Relaxed structures: Fddd TiGe2(010) on R-3m Al4C3(0001)

3 cells of TiGe2(010) on 7 of Al4C3(0001), with [301] along [41-50]; the film is strained by +1.4% and +0.8% in the plane and −0.2% along its normal. The learned potential PET-MAD placed the film on the substrate, for up to three pairs of terminations. DFT then relaxed up to 6 Å on each side of the interface, with the rest of the substrate held and the rest of the film rigid, and the same atoms of each slab alone.

The interface (84 Al, 63 C, 36 Ge and 18 Ti atoms), relaxed in r2SCAN+rVV10:
201
Lattice="-1.6652 8.6527 0 -6.6608 -5.7685 0 0 0 50.4" pbc="T T F"
Al -6.663 -3.85 6.763
Al -4.997 -0.966 6.763
Al -1.667 -0.966 6.763
Al -6.662 1.918 6.763
Al -3.332 1.918 6.763
Al -4.997 4.802 6.763
Al -1.667 4.802 6.763
C -4.997 -2.89 7
C -6.663 -0.005 7
C -3.332 -0.005 7
C -4.997 2.879 7
C -1.667 2.879 7
C -3.332 5.763 7
C -1.667 8.647 7
Al -4.994 -2.888 8.941
Al -6.659 -0.004 8.941
Al -3.329 -0.004 8.941
Al -8.324 2.881 8.941
Al -4.994 2.881 8.941
Al -1.663 2.881 8.941
Al -3.329 5.765 8.941
C -6.661 -3.849 9.948
C -4.996 -0.965 9.948
C -1.665 -0.965 9.948
C -6.661 1.919 9.948
C -3.33 1.919 9.948
C -4.996 4.804 9.948
C -1.665 4.804 9.948
Al -6.66 -1.928 10.93
Al -3.329 -1.928 10.93
Al -4.994 0.957 10.93
Al -1.664 0.957 10.93
Al -6.66 3.841 10.93
Al -3.329 3.841 10.93
Al -1.664 6.725 10.93
C -6.661 -1.923 12.839
C -3.33 -1.923 12.839
C -4.996 0.961 12.839
C -1.665 0.961 12.839
C -6.661 3.846 12.839
C -3.33 3.846 12.839
C -1.665 6.73 12.839
Al -6.661 -3.846 13.176
Al -4.996 -0.961 13.176
Al -1.665 -0.961 13.176
Al -6.661 1.923 13.176
Al -3.33 1.923 13.176
Al -4.996 4.807 13.176
Al -1.665 4.807 13.176
Al -6.661 -1.923 14.995
Al -3.33 -1.923 14.995
Al -4.996 0.961 14.995
Al -1.665 0.961 14.995
Al -6.661 3.846 14.995
Al -3.33 3.846 14.995
Al -1.665 6.73 14.995
C -6.661 -3.846 15.332
C -4.996 -0.961 15.332
C -1.665 -0.961 15.332
C -6.661 1.923 15.332
C -3.33 1.923 15.332
C -4.996 4.807 15.332
C -1.665 4.807 15.332
Al -6.661 -3.846 17.244
Al -4.996 -0.961 17.244
Al -1.665 -0.961 17.244
Al -6.661 1.923 17.244
Al -3.33 1.923 17.244
Al -4.996 4.807 17.244
Al -1.665 4.807 17.244
C -6.661 -1.923 18.235
C -3.33 -1.923 18.235
C -4.996 0.961 18.235
C -1.665 0.961 18.235
C -6.661 3.846 18.235
C -3.33 3.846 18.235
C -1.665 6.73 18.235
Al -4.996 -2.884 19.226
Al -6.661 0 19.226
Al -3.33 0 19.226
Al 0 0 19.226
Al -4.996 2.884 19.226
Al -1.665 2.884 19.226
Al -3.33 5.768 19.226
C -4.996 -2.884 21.138
C -6.661 0 21.138
C -3.33 0 21.138
C 0 0 21.138
C -4.996 2.884 21.138
C -1.665 2.884 21.138
C -3.33 5.768 21.138
Al -6.661 -1.923 21.476
Al -3.33 -1.923 21.476
Al -4.996 0.961 21.476
Al -1.665 0.961 21.476
Al -6.661 3.846 21.476
Al -3.33 3.846 21.476
Al -1.665 6.73 21.476
Al -4.996 -2.884 23.294
Al -6.661 0 23.294
Al -3.33 0 23.294
Al 0 0 23.294
Al -4.996 2.884 23.294
Al -1.665 2.884 23.294
Al -3.33 5.768 23.294
C -6.661 -1.923 23.631
C -3.33 -1.923 23.631
C -4.996 0.961 23.631
C -1.665 0.961 23.631
C -6.661 3.846 23.631
C -3.33 3.846 23.631
C -1.665 6.73 23.631
Al -6.651 -1.924 25.544
Al -3.318 -1.911 25.544
Al -4.983 0.977 25.541
Al -3.32 3.816 25.542
Al -6.689 3.854 25.542
Al -1.672 6.717 25.543
Al -1.672 0.959 25.558
C -5.007 -2.872 26.527
C -6.654 -0.006 26.524
C -0.011 0.009 26.539
C -4.982 2.875 26.513
C -3.319 5.766 26.511
C -3.327 0 26.564
C -1.679 2.867 26.562
Al -4.997 -0.935 27.512
Al -6.657 1.936 27.504
Al -4.985 4.799 27.46
Al -1.666 4.785 27.535
Al -6.686 -3.837 27.566
Al -1.641 -0.989 27.563
Al -3.346 1.915 27.607
C -5.01 4.817 29.348
C -5.003 -0.94 29.442
C -6.648 1.942 29.402
C -6.668 -3.83 29.514
C -1.637 -1.002 29.507
C -1.666 4.788 29.457
C -3.355 1.915 29.585
Al -4.98 -2.908 29.652
Al -3.262 -0.006 29.802
Al -6.73 0.058 29.754
Al -8.297 2.878 29.823
Al -5.036 2.936 29.756
Al -3.353 5.715 29.75
Al -1.663 2.889 29.896
Ge -4.887 -0.95 31.552
Ge -3.634 4.122 32.044
Ti -4.122 1.578 32.322
Ge -8.155 2.966 32.342
Ti -5.916 -3.192 32.57
Ti -2.567 6.421 32.65
Ge -6.551 0.749 32.805
Ge -1.741 2.169 32.972
Ge -3.464 -2.65 33.242
Ge -5.881 3.423 33.684
Ge -2.587 -0.244 33.813
Ge -0.893 4.444 33.894
Ti -5.068 -0.805 34.727
Ti -3.383 4.003 34.736
Ti -0.125 0.188 34.83
Ge -4.231 1.596 35.305
Ge -5.895 -3.206 35.356
Ge -2.546 6.411 35.35
Ge -3.396 -2.72 36.068
Ge -6.721 1.113 36.075
Ge -1.749 2.104 36.093
Ti -2.572 -0.315 36.7
Ti -5.906 3.519 36.66
Ti -0.893 4.494 36.71
Ge -5.067 -0.798 37.518
Ge -0.071 0.164 37.518
Ge -3.402 4.009 37.518
Ge -5.9 -3.203 38.254
Ge -4.235 1.604 38.254
Ge -2.57 6.412 38.254
Ti -3.402 -2.72 38.986
Ti -6.732 1.126 38.986
Ti -1.737 2.088 38.986
Ge -2.573 -0.316 39.703
Ge -5.904 3.53 39.703
Ge -0.908 4.491 39.703
Ge -5.072 -0.799 40.328
Ge -0.077 0.162 40.328
Ge -3.407 4.008 40.328
Ti -5.902 -3.203 41.006
Ti -4.237 1.604 41.006
Ti -2.571 6.412 41.006
Ge -3.401 -2.727 41.954
Ge -6.731 1.119 41.954
Ge -1.735 2.08 41.954
Ge -2.564 -0.323 42.571
Ge -5.894 3.522 42.571
Ge -0.899 4.484 42.571
Ti -5.061 -0.798 43.036
Ti -0.065 0.164 43.036
Ti -3.396 4.01 43.036
Ge -5.883 -3.207 43.737
Ge -4.218 1.6 43.737
Ge -2.553 6.407 43.737

The strained slab of Fddd TiGe2(010) alone (36 Ge and 18 Ti atoms), relaxed in r2SCAN+rVV10:
54
Lattice="-1.6652 8.6527 0 -6.6608 -5.7685 0 0 0 25.6" pbc="T T F"
Ge -6.56 -5.596 6.856
Ge -4.894 -0.789 6.858
Ge -3.221 4.016 6.857
Ti -5.869 -3.168 7.581
Ti -4.204 1.64 7.581
Ti -2.538 6.447 7.58
Ge -3.349 -2.802 7.96
Ge -6.681 1.049 7.965
Ge -1.685 2.006 7.969
Ge -2.592 -0.357 8.687
Ge -5.922 3.492 8.691
Ge -0.927 4.454 8.686
Ti -5.079 -0.791 9.646
Ti -0.083 0.17 9.647
Ti -3.415 4.015 9.646
Ge -5.888 -3.201 10.299
Ge -4.223 1.605 10.299
Ge -2.558 6.413 10.299
Ge -3.396 -2.724 10.975
Ge -6.726 1.122 10.974
Ge -1.73 2.083 10.974
Ti -2.568 -0.321 11.614
Ti -5.898 3.524 11.615
Ti -0.902 4.486 11.614
Ge -5.065 -0.804 12.434
Ge -0.069 0.158 12.434
Ge -3.4 4.003 12.434
Ge -5.898 -3.209 13.171
Ge -4.233 1.598 13.171
Ge -2.568 6.406 13.171
Ti -3.4 -2.726 13.903
Ti -6.73 1.12 13.903
Ti -1.734 2.082 13.903
Ge -2.571 -0.322 14.62
Ge -5.901 3.524 14.62
Ge -0.906 4.485 14.62
Ge -5.07 -0.805 15.245
Ge -0.074 0.156 15.245
Ge -3.405 4.002 15.245
Ti -5.899 -3.209 15.923
Ti -4.234 1.598 15.923
Ti -2.569 6.405 15.923
Ge -3.398 -2.733 16.871
Ge -6.729 1.113 16.871
Ge -1.733 2.074 16.871
Ge -2.562 -0.329 17.488
Ge -5.892 3.516 17.488
Ge -0.896 4.478 17.488
Ti -5.059 -0.804 17.953
Ti -0.063 0.158 17.953
Ti -3.394 4.004 17.953
Ge -5.881 -3.213 18.654
Ge -4.216 1.594 18.654
Ge -2.551 6.401 18.654
